Relaxed structures from a DFT study of a free-standing (11-20) film of 11 cation layers cut from wurtzite (P63mc) GaN; bare

They can include metastable forms, forms that only their symmetry keeps from distorting, and reference structures, such as a clean host or a free molecule. Many lattices were held, and may come from another functional. Learned potentials proposed many of the starting structures, and made any amorphous part.

A film (22 Ga and 22 N atoms), relaxed in r2SCAN+rVV10:
44
Lattice="5.1883 0 0 0 5.516 0 0 0 29.9" pbc="T T F"
N 1.945 1.834 6.981
N 4.539 3.703 6.981
Ga 0.13 2.031 7.197
Ga 2.724 3.506 7.197
Ga 2.6 0.915 8.534
Ga 0.006 4.622 8.533
N 4.55 0.928 8.575
N 1.956 4.609 8.575
N 1.969 1.84 10.171
Ga 0.013 1.854 10.191
Ga 2.607 3.682 10.191
N 4.563 3.697 10.171
Ga 2.604 0.93 11.763
N 4.559 0.929 11.77
Ga 0.01 4.606 11.763
N 1.964 4.607 11.77
N 1.966 1.848 13.359
Ga 0.013 1.85 13.36
Ga 2.607 3.686 13.36
N 4.56 3.688 13.359
N 1.966 4.607 14.95
Ga 2.606 0.929 14.95
N 4.56 0.93 14.95
Ga 0.012 4.608 14.95
N 1.966 1.848 16.541
Ga 0.012 1.851 16.54
Ga 2.607 3.686 16.54
N 4.56 3.689 16.541
Ga 2.604 0.93 18.137
N 4.558 0.929 18.13
Ga 0.009 4.607 18.137
N 1.964 4.608 18.13
N 1.967 1.84 19.729
Ga 0.012 1.854 19.709
Ga 2.606 3.682 19.709
N 4.562 3.697 19.729
N 4.549 0.929 21.325
N 1.955 4.609 21.325
Ga 2.598 0.915 21.366
Ga 0.004 4.622 21.367
Ga 0.129 2.032 22.703
Ga 2.723 3.507 22.703
N 1.943 1.835 22.919
N 4.538 3.703 22.919
